Relaxed point defects in CsCuHfS3 (P21/m)

Each is one defect in a periodic cell, named by the atoms that it adds and removes. Nearby atoms may have rearranged, and its site needn't be the most stable one. Unless it was free, the lattice is the bulk crystal's, which may come from another functional.

One Cu vacancy (Cs18Cu17Hf18S54, charge -1), relaxed in r2SCAN:
107
Lattice="9.0362 -11.3363 -0.0812 -4.0626 -11.3363 8.7338 -4.9736 -11.3363 -8.6526" pbc="T T T"
S 2.263 -19.839 -7.486
S -1.217 -16.058 -7.478
Hf 0.556 -17.965 -7.3
Cs -3.963 -14.161 -6.374
Cs -3.977 -10.393 -6.328
Cu 1.687 -16.062 -5.252
Cu 1.692 -23.561 -5.237
Cu 1.698 -19.887 -5.229
S 0.339 -21.724 -4.878
S 0.369 -17.953 -4.847
S 0.36 -14.168 -4.846
S 0.361 -10.382 -4.85
S 3.648 -23.633 -3.913
S 3.655 -19.825 -3.913
S 3.681 -16.042 -3.905
S -5.351 -19.847 -3.824
S -5.353 -16.073 -3.822
Cu 2.359 -25.508 -3.491
Cu 2.372 -17.948 -3.489
Cu 2.35 -14.164 -3.489
Cu 2.342 -10.384 -3.49
Cu -6.673 -17.958 -3.411
Cs -1.025 -27.397 -2.277
Cs -0.983 -23.598 -2.274
Cs -0.985 -19.863 -2.273
Cs -1.033 -16.064 -2.27
Cs -1.039 -12.286 -2.272
Cs -1.04 -8.5 -2.273
Cs -1.032 -4.723 -2.269
Hf 3.463 -23.584 -1.497
Hf 3.464 -19.876 -1.495
Hf -5.54 -23.615 -1.359
Hf -5.537 -19.838 -1.358
Hf 3.504 -16.073 -1.439
Hf -5.533 -16.047 -1.36
Hf 3.501 -12.283 -1.443
Hf 3.506 -8.505 -1.444
S 1.789 -29.29 -1.258
S 1.782 -25.523 -1.255
S 5.261 -17.954 -1.277
S 1.782 -17.938 -1.257
S 1.782 -14.17 -1.258
S 5.267 -14.169 -1.277
S 1.782 -10.385 -1.257
S 5.257 -10.389 -1.278
S 1.783 -6.609 -1.265
S -3.769 -25.503 -1.198
S -7.256 -21.729 -1.17
S -3.768 -21.733 -1.199
S 1.796 -21.732 -1.233
S -3.768 -17.958 -1.195
S -3.774 -14.171 -1.193
S -3.77 -10.396 -1.208
S -1.798 -27.395 1.247
S -1.8 -23.62 1.243
S 3.77 -23.623 1.17
S -1.793 -19.843 1.234
S 3.772 -19.838 1.171
S -1.793 -16.064 1.247
S 3.763 -16.056 1.18
S -1.793 -12.282 1.24
S 3.752 -12.289 1.166
S 7.238 -12.273 1.165
S -1.791 -8.506 1.23
S 3.75 -8.488 1.164
S -1.794 -4.72 1.247
S -5.279 -23.616 1.261
S -5.278 -19.84 1.262
Hf 5.523 -17.95 1.33
S -5.274 -16.067 1.263
Hf 5.534 -14.155 1.349
Hf -3.515 -25.513 1.424
Hf -3.512 -21.728 1.418
Hf -3.508 -17.949 1.421
Hf -3.513 -14.163 1.414
Hf -3.526 -10.39 1.412
Hf 5.517 -10.391 1.382
Cs 1.023 -25.502 2.246
Cs 1.038 -21.731 2.234
Cs 1.025 -17.961 2.244
Cs 1.012 -29.29 2.277
Cs 1.018 -14.17 2.252
Cs 1.039 -10.392 2.263
Cs 1.017 -6.613 2.251
Cu 6.66 -16.061 3.4
Cu -2.38 -23.609 3.472
Cu -2.357 -19.835 3.461
Cu -2.375 -16.061 3.478
Cu -2.377 -12.274 3.468
Cu -2.357 -8.501 3.458
S 5.344 -17.956 3.804
S 5.343 -14.165 3.804
S -3.693 -17.954 3.888
S -3.697 -14.169 3.887
S -3.699 -10.384 3.884
S -0.39 -23.609 4.822
S -0.376 -19.84 4.821
S -0.376 -16.057 4.826
S -0.389 -12.275 4.829
Cu -1.696 -17.951 5.24
Cu -1.707 -14.169 5.243
Cu -1.726 -10.386 5.248
Cs 3.942 -23.615 6.385
Cs 3.944 -19.838 6.389
Hf -0.561 -16.063 7.294
S 1.208 -17.945 7.455
S -2.278 -14.172 7.475
